Relaxed surfaces of MgIrO4 (P2/c)

Miller indices refer to the conventional cell with roughly a = 4.5 Å, b = 5.6 Å, c = 5.0 Å, beta = 90.5°. A slab's termination, or an adsorbate's site, needn't be the most stable one. Unless it was free, the lattice is the bulk crystal's, which may come from another functional.

A (012) slab (20 Ir, 20 Mg and 80 O atoms), relaxed in r2SCAN:
120
Lattice="9.0558 0 0 -0.1737 12.3701 0 0 0 25.5328" pbc="T T F"
O 3.6 1.404 6.965
O 8.128 1.404 6.965
O 0.769 4.32 7.532
O 5.297 4.32 7.532
O 3.498 6.432 7.705
O 8.026 6.432 7.705
Ir -0.029 2.611 7.838
Ir 4.499 2.611 7.838
Mg 2.287 7.97 8.038
Mg 6.815 7.97 8.038
O 1.01 9.447 8.118
O 5.537 9.447 8.118
O 3.396 10.909 8.317
O 7.924 10.909 8.317
O 1.465 1.859 8.51
O 5.993 1.859 8.51
Mg 2.53 0.146 8.65
Mg 7.058 0.146 8.65
O 3.319 3.797 8.698
O 7.847 3.797 8.698
Ir -0.058 5.45 8.903
Ir 4.469 5.45 8.903
O 1.201 6.793 9.143
O 5.729 6.793 9.143
Ir -0.046 10.015 9.509
Ir 4.482 10.015 9.509
O 3.363 8.533 9.553
O 7.891 8.533 9.553
O 0.928 11.765 9.828
O 5.456 11.765 9.828
O 3.51 1.183 10.037
O 8.038 1.183 10.037
Mg 2.27 2.853 10.202
Mg 6.798 2.853 10.202
O 0.893 4.377 10.335
O 5.421 4.377 10.335
O 3.491 5.876 10.528
O 8.019 5.877 10.528
O 1.08 9.264 10.796
O 5.607 9.264 10.796
Mg 2.183 7.455 10.871
Mg 6.711 7.455 10.871
O 3.455 10.932 10.977
O 7.983 10.932 10.977
Ir 0.071 0.251 11.245
Ir 4.599 0.251 11.245
O 1.208 1.696 11.467
O 5.736 1.696 11.467
O 3.312 3.433 11.836
O 7.84 3.433 11.836
Ir -0.067 4.864 11.959
Ir 4.461 4.864 11.959
O 0.921 6.589 12.202
O 5.449 6.589 12.202
Mg 2.145 10.123 12.337
Mg 6.672 10.123 12.337
O 3.269 8.336 12.398
O 7.797 8.336 12.398
O 0.827 11.674 12.729
O 5.355 11.674 12.729
O 3.527 0.696 12.804
O 8.055 0.696 12.804
O 1.085 4.034 13.134
O 5.613 4.034 13.134
Mg 2.21 2.247 13.196
Mg 6.738 2.247 13.196
O 3.434 5.781 13.33
O 7.961 5.781 13.33
Ir 4.422 7.506 13.574
Ir 8.949 7.506 13.574
O 1.042 8.937 13.697
O 5.57 8.937 13.697
O 3.146 10.674 14.066
O 7.674 10.674 14.066
Ir 4.283 12.119 14.288
Ir 8.811 12.119 14.288
O 0.899 1.438 14.555
O 5.427 1.438 14.555
O 3.275 3.106 14.736
O 7.803 3.106 14.736
Mg 2.171 4.916 14.662
Mg 6.699 4.916 14.662
O 0.863 6.494 15.005
O 5.391 6.494 15.005
O 3.461 7.993 15.198
O 7.989 7.993 15.198
Mg 2.084 9.517 15.331
Mg 6.612 9.517 15.331
O 0.845 11.187 15.496
O 5.372 11.187 15.496
O 3.426 0.605 15.705
O 7.954 0.605 15.705
Ir 4.4 2.355 16.023
Ir 8.928 2.355 16.023
O 0.992 3.837 15.979
O 5.519 3.837 15.979
O 3.153 5.577 16.39
O 7.681 5.577 16.39
Ir 4.413 6.92 16.63
Ir 8.941 6.92 16.63
O 1.035 8.573 16.835
O 5.563 8.573 16.835
Mg 1.824 12.224 16.883
Mg 6.352 12.224 16.882
O 2.889 10.511 17.022
O 7.417 10.511 17.023
O 0.958 1.461 17.216
O 5.486 1.461 17.216
O 3.345 2.923 17.415
O 7.873 2.923 17.415
Mg 2.067 4.4 17.495
Mg 6.595 4.4 17.495
Ir 4.383 9.759 17.695
Ir 8.911 9.759 17.695
O 0.856 5.938 17.828
O 5.384 5.938 17.828
O 3.585 8.05 18.001
O 8.113 8.05 18.001
O 0.754 10.966 18.568
O 5.282 10.966 18.568

A (012) slab (20 Ir, 20 Mg and 80 O atoms), relaxed in r2SCAN:
120
Lattice="9.0558 0 0 -0.1737 12.3701 0 0 0 25.5328" pbc="T T F"
O 3.914 1.86 6.305
O 8.443 1.86 6.304
Ir 0.107 2.693 7.598
Ir 4.635 2.693 7.598
O 0.953 4.41 7.569
O 5.481 4.41 7.569
O 3.532 6.423 7.71
O 8.06 6.423 7.71
Mg 2.304 7.967 8.038
Mg 6.832 7.967 8.038
O 1.009 9.433 8.132
O 5.537 9.433 8.132
O 1.539 1.837 8.341
O 6.067 1.837 8.34
O 3.416 10.928 8.311
O 7.944 10.928 8.311
O 3.47 3.742 8.643
O 7.998 3.742 8.644
Mg 2.488 0.076 8.756
Mg 7.016 0.076 8.756
Ir -0.004 5.459 8.911
Ir 4.524 5.459 8.911
O 1.218 6.822 9.174
O 5.746 6.822 9.174
Ir -0.051 9.999 9.524
Ir 4.477 9.999 9.524
O 3.365 8.523 9.559
O 7.892 8.523 9.559
O 0.91 11.746 9.863
O 5.438 11.746 9.863
O 3.512 1.174 10.022
O 8.04 1.173 10.022
Mg 2.317 2.848 10.136
Mg 6.845 2.848 10.136
O 0.939 4.386 10.341
O 5.467 4.386 10.341
O 3.503 5.859 10.513
O 8.031 5.859 10.513
O 1.069 9.257 10.824
O 5.597 9.257 10.824
Mg 2.193 7.459 10.884
Mg 6.721 7.459 10.884
O 3.433 10.938 10.988
O 7.961 10.938 10.987
Ir 0.06 0.252 11.248
Ir 4.588 0.252 11.248
O 1.217 1.695 11.422
O 5.745 1.695 11.422
O 3.33 3.429 11.802
O 7.858 3.429 11.802
Ir -0.055 4.863 11.952
Ir 4.473 4.863 11.952
O 0.92 6.596 12.214
O 5.448 6.596 12.214
O 3.263 8.341 12.402
O 7.791 8.341 12.402
Mg 2.141 10.114 12.363
Mg 6.669 10.115 12.363
O 0.825 11.671 12.727
O 5.353 11.671 12.727
O 3.529 0.699 12.806
O 8.057 0.699 12.806
O 1.091 4.029 13.13
O 5.619 4.029 13.13
Mg 2.213 2.256 13.17
Mg 6.741 2.256 13.17
O 3.434 5.775 13.319
O 7.962 5.775 13.319
Ir 4.409 7.507 13.581
Ir 8.937 7.507 13.581
O 1.024 8.941 13.73
O 5.552 8.941 13.73
O 3.137 10.675 14.111
O 7.665 10.675 14.111
Ir 4.294 12.118 14.285
Ir 8.822 12.118 14.285
O 0.921 1.432 14.545
O 5.449 1.432 14.545
Mg 2.161 4.911 14.649
Mg 6.689 4.911 14.649
O 3.285 3.113 14.709
O 7.813 3.113 14.709
O 0.851 6.511 15.019
O 5.379 6.511 15.019
O 3.415 7.984 15.192
O 7.943 7.985 15.192
Mg 2.037 9.522 15.397
Mg 6.565 9.522 15.397
O 0.843 11.197 15.511
O 5.37 11.197 15.511
O 3.444 0.625 15.67
O 7.972 0.625 15.67
Ir 4.405 2.371 16.009
Ir 8.933 2.371 16.009
O 0.99 3.847 15.974
O 5.518 3.847 15.974
O 3.136 5.548 16.359
O 7.664 5.548 16.359
Ir 4.359 6.911 16.621
Ir 8.886 6.911 16.621
Mg 1.866 12.294 16.777
Mg 6.394 12.294 16.777
O 0.884 8.628 16.889
O 5.412 8.628 16.889
O 0.938 1.442 17.222
O 5.466 1.442 17.222
O 2.815 10.533 17.192
O 7.343 10.534 17.192
O 3.345 2.937 17.401
O 7.873 2.937 17.401
Mg 2.05 4.403 17.495
Mg 6.578 4.403 17.495
O 0.822 5.948 17.823
O 5.35 5.948 17.823
Ir 4.248 9.677 17.935
Ir 8.775 9.677 17.935
O 3.402 7.96 17.964
O 7.929 7.96 17.964
O 0.44 10.51 19.228
O 4.967 10.51 19.228
